Relaxed point defects in TiSiO4 (Cmcm)

Each is one defect in a periodic cell, named by the atoms that it adds and removes. Nearby atoms may have rearranged, and its site needn't be the most stable one. Unless it was free, the lattice is the bulk crystal's, which may come from another functional.

Ti in place of one O atom (O63Si16Ti17, charge +6), relaxed in r2SCAN:
96
Lattice="10.6475 0 0 5.3238 -7.9241 -6.2019 5.3238 7.9241 -6.2019" pbc="T T T"
Si 13.42 -1.296 -10.857
Si 18.552 -1.141 -10.858
O 12.045 -0.226 -10.856
O 14.603 -0.153 -10.855
O 17.235 -0.165 -10.855
O 19.88 -0.034 -10.859
Ti 12.177 1.629 -10.856
Si 19.893 1.881 -10.856
O 10.618 1.705 -9.716
O 13.354 -2.148 -9.516
O 18.673 -2.05 -9.541
O 15.908 1.925 -9.54
O 8.148 1.931 -9.422
Ti 15.939 0.047 -9.32
O 13.133 2.129 -9.252
O 10.732 -1.973 -9.205
Ti 10.581 -0.179 -9.125
Ti 13.528 4.186 -9.076
O 15.975 -1.794 -9.035
Si 7.984 1.168 -7.954
O 9.408 -3.727 -7.803
Si 10.79 -2.798 -7.811
O 9.296 0.141 -7.801
O 11.937 0.234 -7.82
O 14.613 0.295 -7.799
O 17.264 0.281 -7.837
Si 13.269 1.226 -7.836
O 6.752 4.14 -7.795
O 9.36 4.206 -7.836
O 12.071 4.283 -7.817
Si 10.677 5.228 -7.797
O 12.078 -3.784 -7.713
O 14.685 -3.717 -7.666
O 6.749 -3.64 -7.693
Si 16.001 -2.694 -7.699
O 14.732 4.197 -7.702
Si 16.113 5.127 -7.703
O 8.061 2.158 -6.706
O 10.691 -1.799 -6.561
O 13.277 2.235 -6.602
O 10.65 6.129 -6.463
Ti 8.224 -3.742 -6.415
O 16.002 -1.741 -6.405
O 7.809 -5.795 -6.259
O 16.054 5.954 -6.31
Ti 10.615 -7.872 -6.206
Ti 13.346 -3.803 -6.188
Ti 10.646 0.014 -6.153
Ti 15.962 0.114 -6.24
Ti 8.068 3.917 -6.196
O 13.473 -5.993 -6.087
Ti 13.315 4.009 -6.114
O 10.574 -5.997 -5.967
O 13.359 -2.041 -5.951
O 10.682 1.84 -5.98
O 5.333 1.935 -5.98
O 8.024 5.775 -5.996
O 13.343 5.87 -5.97
O 7.968 -2.056 -5.938
O 5.294 -6.216 -5.795
Si 10.615 -5.071 -4.652
O 14.499 -4.309 -4.652
O 9.164 -4.137 -4.653
O 11.934 -4.072 -4.656
Si 7.931 -1.069 -4.653
Si 13.362 -1.073 -4.654
O 9.34 -0.193 -4.655
O 11.952 -0.198 -4.654
O 4.005 -0.077 -4.653
O 6.64 -0.085 -4.652
Si 10.68 2.754 -4.655
O 9.335 3.704 -4.652
O 12.01 3.765 -4.652
Si 5.366 2.827 -4.644
O 6.769 3.711 -4.649
O 14.63 3.781 -4.65
O 7.97 -2.053 -3.366
O 13.362 -2.044 -3.359
O 10.687 1.839 -3.331
O 5.338 1.936 -3.309
Ti 10.644 0.013 -3.159
Ti 13.282 4.018 -3.166
Ti 2.708 -3.803 -3.106
Ti 5.317 0.106 -3.089
Ti 8.083 3.92 -3.096
O 5.35 -1.74 -2.888
O 10.69 -1.799 -2.752
O 2.63 2.236 -2.705
O 8.061 2.157 -2.602
O 9.298 0.141 -1.507
O 1.29 0.235 -1.491
O 3.964 0.291 -1.507
O 6.618 0.282 -1.467
Si 2.625 1.226 -1.474
Si 7.985 1.168 -1.353
Ti 10.587 -0.175 -0.186

Ti in place of one O atom (O63Si16Ti17, charge +3, atomic moments summing to 0.9 μB), loosely relaxed in r2SCAN:
96
Lattice="10.6475 0 0 5.3238 -7.9241 -6.2019 5.3238 7.9241 -6.2019" pbc="T T T"
Ti 10.65 -0.208 -12.237
Ti 15.985 -0.062 -12.244
O 11.992 -0.244 -10.865
O 19.965 -0.247 -10.875
Si 13.344 -1.227 -10.805
Si 18.608 -1.208 -10.813
O 14.66 -0.228 -10.823
O 17.296 -0.209 -10.814
O 10.642 1.783 -9.844
O 15.96 1.844 -9.582
O 13.322 -2.136 -9.482
O 18.631 -2.117 -9.486
Ti 15.976 0.048 -9.162
Ti 10.658 0.061 -9.24
O 10.637 -1.809 -9.096
O 15.959 -1.833 -9.07
O 7.994 2.127 -9.051
O 13.282 2.121 -9.05
O 9.312 -3.739 -7.753
O 11.991 -3.725 -7.773
Si 10.658 -2.739 -7.789
Si 15.944 -2.727 -7.755
O 9.351 0.264 -7.755
O 11.949 0.257 -7.751
O 14.596 4.149 -7.765
O 17.306 4.145 -7.772
O 9.297 4.172 -7.781
O 11.96 4.169 -7.782
Si 15.954 5.056 -7.767
Si 10.622 5.16 -7.784
O 14.745 -3.894 -7.714
O 17.254 -3.795 -7.727
O 6.647 0.225 -7.731
O 14.647 0.228 -7.721
Si 7.973 1.211 -7.73
Si 13.319 1.209 -7.725
Ti 16.367 -5.657 -7.5
O 7.648 -5.777 -6.529
O 10.642 -1.821 -6.464
O 10.644 6.074 -6.46
O 15.967 -1.815 -6.445
O 8.002 2.116 -6.41
O 13.288 2.122 -6.408
O 15.951 5.996 -6.443
O 13.303 -5.778 -6.35
Ti 13.226 -3.904 -6.267
Ti 7.99 3.977 -6.326
Ti 13.283 3.978 -6.32
Ti 8.108 -3.843 -6.225
Ti 10.644 0.015 -6.224
Ti 5.293 0 -6.08
O 10.571 -6.092 -6.013
O 7.981 -2.062 -5.975
O 13.309 -2.089 -5.957
O 5.317 1.856 -5.984
O 10.654 1.823 -5.868
O 7.983 5.781 -5.924
O 13.29 5.782 -5.918
Si 5.3 -5.112 -4.911
Si 10.638 -5.168 -4.702
O 9.278 -4.192 -4.714
O 11.957 -4.16 -4.691
O 6.672 -4.122 -4.698
O 14.602 -4.124 -4.685
Si 5.32 2.757 -4.664
O 6.652 3.741 -4.659
O 9.288 3.757 -4.655
O 14.635 3.752 -4.66
Si 7.978 -1.168 -4.62
Si 13.34 -1.188 -4.619
O 4.012 -0.199 -4.62
O 6.655 -0.186 -4.614
O 9.342 -0.213 -4.628
O 11.965 -0.219 -4.619
Si 10.64 2.825 -4.623
O 11.996 3.763 -4.628
O 8.013 -2.129 -3.344
O 13.279 -2.116 -3.317
O 5.304 1.836 -3.345
Ti 7.864 -3.998 -3.193
Ti 13.348 -3.994 -3.225
Ti 10.673 -0.09 -3.191
O 10.625 1.935 -3.249
Ti 7.932 3.918 -3.237
Ti 13.376 3.963 -3.244
Ti 5.423 0.02 -2.99
O 5.324 -1.832 -2.884
O 10.613 -1.826 -2.803
O 2.617 2.131 -2.808
O 7.959 2.127 -2.794
O 11.934 0.314 -1.561
O 4.046 0.188 -1.506
O 6.718 0.175 -1.505
Si 2.759 1.138 -1.549
Si 7.979 1.228 -1.459
O 9.5 0.509 -1.411

Ti in place of one O atom (O63Si16Ti17, charge +5, atomic moments summing to 0.6 μB), loosely relaxed in r2SCAN:
96
Lattice="10.6475 0 0 5.3238 -7.9241 -6.2019 5.3238 7.9241 -6.2019" pbc="T T T"
Ti 15.971 -0.04 -12.288
Si 13.364 -1.19 -10.859
O 11.967 -0.276 -10.901
O 19.992 -0.316 -10.915
Si 18.594 -1.257 -10.825
O 14.66 -0.185 -10.839
O 17.309 -0.218 -10.836
O 10.613 1.743 -9.911
O 15.983 1.871 -9.573
O 18.616 -2.17 -9.498
O 13.318 -2.094 -9.514
Ti 10.638 -0.039 -9.303
Ti 15.986 0.065 -9.213
O 10.636 -1.863 -9.087
O 15.995 -1.817 -9.086
O 8.026 2.145 -9.09
O 13.266 2.11 -9.086
O 9.255 -3.752 -7.753
O 14.623 -3.7 -7.755
Si 10.584 -2.77 -7.756
O 9.357 0.243 -7.801
O 11.937 0.228 -7.796
O 14.665 0.228 -7.757
Si 7.993 1.215 -7.776
Si 13.318 1.186 -7.769
O 6.705 4.115 -7.774
O 14.62 4.088 -7.793
O 9.33 4.183 -7.776
O 11.985 4.16 -7.786
Si 15.976 4.98 -7.773
Si 10.673 5.177 -7.772
Ti 15.452 -5.453 -7.747
O 17.044 -3.964 -7.68
O 11.953 -3.749 -7.746
Si 15.978 -2.665 -7.75
O 6.659 0.24 -7.744
O 7.911 -5.809 -6.352
O 13.717 -5.715 -6.434
O 10.637 -1.834 -6.45
O 15.974 -1.795 -6.425
O 8.032 2.121 -6.449
O 13.279 2.084 -6.439
O 15.968 5.852 -6.396
O 10.667 6.082 -6.446
Ti 10.646 0.016 -6.287
Ti 13.256 3.933 -6.296
Ti 8.062 3.956 -6.258
Ti 8.047 -3.942 -6.219
Ti 13.118 -3.803 -6.164
Ti 5.376 0.043 -6.134
Ti 5.358 7.558 -6.114
O 10.747 -6.063 -6.018
O 7.972 -2.11 -5.968
O 13.312 -2.034 -5.966
O 5.338 1.883 -5.989
O 10.624 1.81 -5.886
O 13.302 5.747 -5.944
O 8.01 5.788 -5.95
Si 10.641 -5.16 -4.7
Si 5.295 -4.927 -4.655
O 9.304 -4.174 -4.696
O 6.669 -4.089 -4.677
O 11.975 -4.139 -4.685
O 14.602 -4.026 -4.675
Si 5.334 2.757 -4.654
Si 10.64 2.823 -4.657
O 11.997 3.739 -4.67
O 14.633 3.718 -4.655
O 6.669 3.761 -4.658
Si 7.957 -1.197 -4.634
Si 13.356 -1.134 -4.611
O 4.024 -0.151 -4.609
O 6.652 -0.185 -4.633
O 9.343 -0.233 -4.6
O 11.969 -0.203 -4.62
O 9.28 3.751 -4.615
O 8.014 -2.128 -3.328
O 13.292 -2.09 -3.329
O 5.42 1.872 -3.317
O 10.696 1.93 -3.263
Ti 10.673 -0.156 -3.234
Ti 13.38 3.884 -3.242
Ti 7.84 4.032 -3.206
Ti 7.995 -3.985 -3.146
Ti 2.694 -3.942 -3.093
Ti 5.282 0.028 -3.034
O 5.341 -1.813 -2.871
O 10.655 -1.866 -2.78
O 2.663 2.106 -2.779
O 8.237 2.193 -2.655
O 3.991 0.203 -1.504
O 6.662 0.211 -1.486
Si 2.669 1.18 -1.456
O 9.451 0.392 -1.439
O 11.851 0.356 -1.422
Si 7.937 1.158 -1.427

Si in place of one O atom (O63Si17Ti16, charge +4), loosely relaxed in r2SCAN:
96
Lattice="10.6475 0 0 5.3238 -7.9241 -6.2019 5.3238 7.9241 -6.2019" pbc="T T T"
Si 13.368 -1.246 -10.859
Si 18.678 -1.147 -10.856
O 14.744 -0.313 -10.857
O 17.253 -0.277 -10.854
O 12.085 -0.213 -10.855
O 19.886 0.006 -10.861
Si 9.338 1.864 -10.856
O 10.526 1.735 -9.652
O 13.369 -2.143 -9.523
O 18.661 -2.077 -9.547
O 15.995 1.809 -9.531
O 8.117 1.991 -9.422
Ti 18.588 -3.913 -9.316
Ti 15.992 -0.044 -9.308
Ti 10.934 0.049 -9.232
Ti 13.441 3.95 -9.211
O 10.651 -1.823 -9.149
O 13.325 2.094 -9.041
O 15.97 -1.792 -8.703
Si 8.088 1.16 -7.957
O 9.26 4.133 -7.854
Si 10.647 5.012 -7.941
O 9.31 -3.726 -7.784
Si 10.616 -2.693 -7.816
O 6.713 0.228 -7.784
O 9.416 0.216 -7.785
O 12.014 4.117 -7.773
O 17.279 4.204 -7.765
O 6.683 -3.812 -7.732
O 14.575 -3.784 -7.653
O 11.951 -3.715 -7.747
O 12.062 0.223 -7.682
Si 13.386 1.226 -7.685
O 14.641 4.196 -7.719
Si 15.948 5.227 -7.69
Si 15.966 -2.912 -7.566
O 14.725 0.235 -7.642
O 10.646 6.138 -6.81
O 7.998 2.189 -6.727
O 8.009 -5.827 -6.468
O 10.649 -1.808 -6.478
O 13.376 2.165 -6.391
O 15.988 6.095 -6.357
Ti 8.112 -3.978 -6.279
Ti 13.135 -3.828 -6.268
Ti 10.625 0.031 -6.198
Ti 5.427 0.126 -6.225
Ti 8.036 3.937 -6.185
Ti 13.268 4.008 -6.173
Ti 10.675 7.882 -6.194
O 13.444 -5.932 -6.085
O 10.667 -6.112 -5.976
O 5.326 -2.278 -6.024
O 8.005 -2.139 -5.951
O 10.655 1.878 -5.976
O 8.044 5.778 -5.989
O 13.335 5.847 -5.962
O 5.207 -6.182 -5.858
O 13.307 -2.087 -5.93
O 5.384 1.862 -5.944
Si 10.625 -5.195 -4.652
O 4.003 -4.208 -4.652
O 11.94 -4.156 -4.653
Si 5.549 -3.328 -4.656
Si 8.043 -1.191 -4.653
Si 13.333 -1.073 -4.653
O 4.086 -0.207 -4.655
O 6.682 -0.224 -4.653
O 9.351 -0.186 -4.653
O 11.98 -0.161 -4.651
Si 10.675 2.772 -4.65
Si 5.321 2.856 -4.652
O 6.718 3.72 -4.653
O 9.292 3.71 -4.65
O 11.969 3.812 -4.652
O 9.253 -4.241 -4.65
O 3.991 3.79 -4.65
O 8.009 -2.141 -3.355
O 13.312 -2.086 -3.374
O 5.385 1.859 -3.364
O 5.329 -2.281 -3.283
O 10.66 1.877 -3.325
Ti 10.629 0.029 -3.107
Ti 5.427 0.125 -3.074
Ti 8.028 3.942 -3.116
Ti 13.143 -3.826 -3.037
O 2.724 2.165 -2.915
O 10.651 -1.807 -2.824
O 7.999 2.19 -2.58
O 4.075 0.236 -1.669
O 1.412 0.224 -1.618
Si 2.735 1.226 -1.62
O 6.711 0.235 -1.52
O 9.413 0.212 -1.518
Si 8.089 1.163 -1.349
Ti 0.274 0.047 -0.071

Si in place of one O atom (O63Si17Ti16, charge +6), loosely relaxed in r2SCAN:
96
Lattice="10.6475 0 0 5.3238 -7.9241 -6.2019 5.3238 7.9241 -6.2019" pbc="T T T"
Si 13.35 -1.238 -10.856
Si 18.715 -1.117 -10.854
O 14.744 -0.329 -10.855
O 17.257 -0.289 -10.852
O 12.109 -0.152 -10.853
O 19.898 0.074 -10.863
Si 9.388 1.931 -10.855
O 10.538 1.819 -9.636
O 13.359 -2.129 -9.517
O 18.694 -2.056 -9.548
O 16.004 1.785 -9.519
O 8.113 2.012 -9.43
Ti 15.975 -0.09 -9.323
O 10.677 -1.742 -9.164
Ti 10.975 0.125 -9.235
Ti 18.387 3.965 -9.201
Ti 13.568 3.93 -9.12
O 13.335 2.086 -9.028
O 15.981 -1.818 -8.681
Si 8.081 1.171 -7.96
Si 10.662 4.984 -7.976
O 9.251 4.13 -7.893
O 9.378 -3.706 -7.838
O 11.96 -3.675 -7.766
Si 10.651 -2.622 -7.844
O 6.728 0.217 -7.794
O 9.405 0.231 -7.8
O 12.045 4.117 -7.786
O 6.723 -3.807 -7.72
O 12.048 0.249 -7.651
Si 13.391 1.23 -7.657
O 14.7 4.215 -7.67
O 17.281 4.242 -7.745
Si 15.975 5.297 -7.663
O 14.573 -3.79 -7.61
O 14.726 0.225 -7.628
Si 15.987 -2.941 -7.53
O 7.971 2.213 -6.752
O 10.656 6.111 -6.829
O 8.018 -5.832 -6.477
O 10.687 -1.792 -6.471
Ti 8.249 -3.989 -6.387
O 13.388 2.182 -6.372
Ti 5.639 -7.805 -6.258
Ti 13.063 -3.957 -6.31
Ti 5.493 0.133 -6.292
O 16.005 6.173 -6.342
Ti 10.528 0.062 -6.214
Ti 8.06 3.959 -6.175
Ti 13.263 4.031 -6.152
Ti 10.663 7.833 -6.174
O 13.44 -5.909 -6.074
O 10.678 -6.138 -5.987
O 5.335 -2.231 -6.022
O 10.623 1.896 -5.978
O 8.028 5.793 -5.992
O 13.365 5.866 -5.958
O 5.218 -6.102 -5.871
O 7.964 -2.225 -5.934
O 5.368 1.84 -5.93
O 13.457 -2.158 -5.829
Si 10.601 -5.241 -4.652
O 11.906 -4.166 -4.654
O 14.534 -4.114 -4.651
Si 4.381 -2.451 -4.656
Si 13.153 -1.033 -4.65
O 4.09 -0.477 -4.65
O 6.654 -0.249 -4.65
O 9.289 -0.226 -4.65
Si 10.675 2.788 -4.653
Si 5.326 2.855 -4.651
O 6.734 3.71 -4.65
O 9.304 3.744 -4.651
O 4.004 3.805 -4.652
O 11.966 3.831 -4.654
O 9.245 -4.273 -4.65
Si 7.984 -1.256 -4.65
O 11.897 -0.094 -4.649
O 13.452 -2.158 -3.47
O 7.964 -2.228 -3.368
O 5.367 1.838 -3.374
O 5.329 -2.233 -3.284
O 10.628 1.897 -3.326
Ti 13.262 4.03 -3.157
Ti 10.533 0.067 -3.076
Ti 8.054 3.961 -3.129
Ti 5.486 0.132 -3.005
O 2.736 2.183 -2.928
O 10.684 -1.79 -2.831
O 7.974 2.214 -2.551
O 4.074 0.225 -1.677
O 12.043 0.253 -1.643
Si 2.741 1.231 -1.642
O 6.726 0.223 -1.506
O 9.401 0.228 -1.499
Si 8.08 1.172 -1.342

Si in place of one O atom (O63Si17Ti16, charge +5, atomic moments summing to 0.5 μB), loosely relaxed in r2SCAN:
96
Lattice="10.6475 0 0 5.3238 -7.9241 -6.2019 5.3238 7.9241 -6.2019" pbc="T T T"
Si 13.365 -1.236 -10.859
Si 18.683 -1.148 -10.854
O 14.75 -0.311 -10.857
O 17.254 -0.281 -10.854
O 12.097 -0.18 -10.855
O 19.881 0.021 -10.858
Si 19.959 1.847 -10.855
O 10.517 1.77 -9.655
O 13.377 -2.134 -9.523
O 18.666 -2.08 -9.546
O 16.001 1.804 -9.523
O 8.106 1.993 -9.428
Ti 15.99 -0.056 -9.308
O 10.665 -1.792 -9.185
Ti 10.938 0.084 -9.237
Ti 13.577 3.929 -9.133
O 13.326 2.091 -9.037
O 15.987 -1.806 -8.701
Si 8.082 1.166 -7.956
Si 10.652 -2.664 -7.861
O 9.269 4.125 -7.858
Si 10.667 4.983 -7.925
O 9.37 -3.74 -7.846
O 11.968 -3.696 -7.776
O 6.709 0.23 -7.771
O 9.41 0.218 -7.791
O 12.048 4.109 -7.776
O 6.724 -3.818 -7.728
O 12.053 0.222 -7.676
Si 13.379 1.218 -7.676
O 6.644 4.223 -7.735
O 14.693 4.185 -7.661
O 14.59 -3.793 -7.648
Si 15.992 -2.942 -7.583
O 14.723 0.232 -7.639
Si 15.978 5.257 -7.646
O 10.661 6.123 -6.811
O 7.996 2.196 -6.727
O 8.008 -5.829 -6.472
O 10.632 -1.821 -6.498
Ti 8.261 -3.995 -6.368
O 13.373 2.164 -6.387
Ti 13.113 -3.823 -6.286
O 15.996 6.127 -6.322
Ti 10.603 0.021 -6.199
Ti 5.425 0.166 -6.23
Ti 8.052 3.944 -6.179
Ti 10.676 7.869 -6.192
O 13.432 -5.929 -6.079
Ti 13.255 4.003 -6.15
O 10.673 -6.117 -5.984
O 5.323 -2.304 -6.028
O 10.643 1.865 -5.977
O 8.049 5.787 -5.99
O 13.337 5.845 -5.96
O 5.196 -6.15 -5.853
O 7.954 -2.221 -5.926
O 13.305 -2.087 -5.928
O 5.385 1.891 -5.946
Si 10.646 -5.213 -4.651
O 11.945 -4.156 -4.653
O 14.591 -4.195 -4.652
Si 5.33 -3.236 -4.654
Si 8.012 -1.234 -4.652
Si 13.316 -1.064 -4.652
O 4.082 -0.212 -4.655
O 6.666 -0.248 -4.652
O 9.326 -0.237 -4.652
O 11.957 -0.169 -4.65
Si 10.665 2.754 -4.651
Si 5.33 2.883 -4.652
O 6.728 3.738 -4.653
O 9.302 3.714 -4.651
O 11.959 3.804 -4.653
O 14.636 3.801 -4.652
O 9.276 -4.253 -4.649
O 7.957 -2.221 -3.376
O 13.306 -2.085 -3.375
O 5.386 1.89 -3.359
O 5.321 -2.305 -3.278
O 10.649 1.865 -3.324
Ti 13.25 4.004 -3.15
Ti 10.606 0.021 -3.104
Ti 5.423 0.166 -3.069
Ti 8.048 3.949 -3.122
Ti 13.116 -3.822 -3.017
O 2.723 2.165 -2.918
O 10.632 -1.819 -2.804
O 7.997 2.197 -2.579
O 4.074 0.233 -1.67
O 1.405 0.225 -1.623
Si 2.731 1.219 -1.629
O 6.707 0.236 -1.532
O 9.408 0.216 -1.511
Si 8.084 1.168 -1.35
Ti 0.282 0.083 -0.067

Si in place of one O atom (O63Si17Ti16, charge +7, atomic moments summing to 0.9 μB), loosely relaxed in r2SCAN:
96
Lattice="10.6475 0 0 5.3238 -7.9241 -6.2019 5.3238 7.9241 -6.2019" pbc="T T T"
Si 13.376 -1.256 -10.857
Si 18.707 -1.137 -10.851
O 14.748 -0.327 -10.856
O 17.265 -0.293 -10.853
O 12.103 -0.186 -10.855
O 19.904 0.063 -10.858
Si 19.938 1.937 -10.853
O 10.585 1.862 -9.765
O 13.356 -2.135 -9.513
O 18.707 -2.067 -9.54
O 16.018 1.786 -9.52
O 8.131 2.02 -9.444
Ti 15.982 -0.091 -9.325
O 10.682 -1.766 -9.164
Ti 10.971 0.04 -9.245
Ti 18.39 4.008 -9.21
O 13.337 2.08 -9.051
Ti 13.553 3.927 -9.13
O 15.984 -1.823 -8.694
Si 8.077 1.175 -7.975
Si 10.66 4.989 -7.974
O 9.446 0.286 -7.868
O 9.247 4.133 -7.904
O 9.373 -3.72 -7.834
O 11.958 -3.676 -7.76
Si 10.64 -2.649 -7.827
O 6.743 0.21 -7.803
O 12.037 4.109 -7.794
O 6.716 -3.815 -7.711
O 12.041 0.244 -7.693
Si 13.398 1.224 -7.683
O 14.691 4.202 -7.676
O 17.278 4.239 -7.75
Si 15.963 5.268 -7.682
O 14.571 -3.786 -7.6
O 14.73 0.22 -7.638
Si 15.988 -2.935 -7.534
O 7.979 2.206 -6.758
O 10.659 6.104 -6.817
O 8.019 -5.837 -6.451
O 10.667 -1.772 -6.486
Ti 8.235 -3.99 -6.38
O 13.375 2.168 -6.391
Ti 13.067 -3.918 -6.297
Ti 5.5 0.134 -6.298
O 16.008 6.148 -6.343
Ti 10.526 0.077 -6.212
Ti 8.056 3.948 -6.174
Ti 13.255 4.014 -6.156
Ti 10.669 7.832 -6.176
O 13.456 -5.903 -6.062
O 10.692 -6.138 -5.987
O 5.333 -2.214 -6.03
O 10.622 1.901 -5.98
O 8.025 5.786 -5.998
O 13.38 5.855 -5.96
O 7.966 -2.22 -5.936
O 5.367 1.839 -5.937
O 13.441 -2.127 -5.834
O 5.259 -6.059 -5.747
Si 10.599 -5.24 -4.652
O 11.904 -4.156 -4.654
O 14.512 -4.079 -4.652
Si 4.392 -2.422 -4.656
Si 7.981 -1.254 -4.65
O 6.654 -0.244 -4.651
Si 5.324 2.846 -4.652
Si 10.672 2.794 -4.651
O 6.731 3.707 -4.651
O 9.299 3.741 -4.65
O 3.995 3.789 -4.652
O 11.966 3.827 -4.653
O 9.246 -4.268 -4.65
Si 13.154 -1.007 -4.648
O 4.095 -0.471 -4.649
O 9.289 -0.214 -4.649
O 11.888 -0.078 -4.649
O 13.432 -2.125 -3.461
O 7.964 -2.224 -3.366
O 5.365 1.837 -3.368
O 5.326 -2.216 -3.277
O 10.628 1.902 -3.32
Ti 13.259 4.012 -3.155
Ti 10.527 0.08 -3.084
Ti 8.051 3.952 -3.128
Ti 5.492 0.133 -3.001
O 2.721 2.17 -2.906
O 10.664 -1.77 -2.815
O 7.98 2.207 -2.545
O 4.078 0.22 -1.666
O 1.388 0.247 -1.597
Si 2.747 1.225 -1.613
O 6.74 0.214 -1.499
O 9.441 0.28 -1.434
Si 8.076 1.176 -1.329
Ti 0.312 0.028 -0.048
